Relaxed structures: Mg2SnPCl3

In Mg2SnPCl3, every Cl atom was replaced by F, Br or I. Each began in the structure of Mg2SnPCl3, and the atoms and the lattice relaxed within its symmetry.

Mg2SnPCl3 (P4/mmm), relaxed in LDA (GPAW):
{"group": "P4/mmm", "cell": {"a": 5.334, "c": 5.379}, "sites": [["Cl", "1a", 0, 0, 0], ["Cl", "2e", 0, 0.5, 0.5], ["Mg", "2f", 0, 0.5, 0], ["P", "1c", 0.5, 0.5, 0], ["Sn", "1d", 0.5, 0.5, 0.5]]}

Mg2SnPBr3 (P4/mmm), held on the lattice of Mg2SnPCl3, relaxed in LDA (GPAW):
{"group": "P4/mmm", "cell": {"a": 5.334, "c": 5.379}, "sites": [["Br", "1a", 0, 0, 0], ["Br", "2e", 0, 0.5, 0.5], ["Mg", "2f", 0, 0.5, 0], ["P", "1c", 0.5, 0.5, 0], ["Sn", "1d", 0.5, 0.5, 0.5]]}
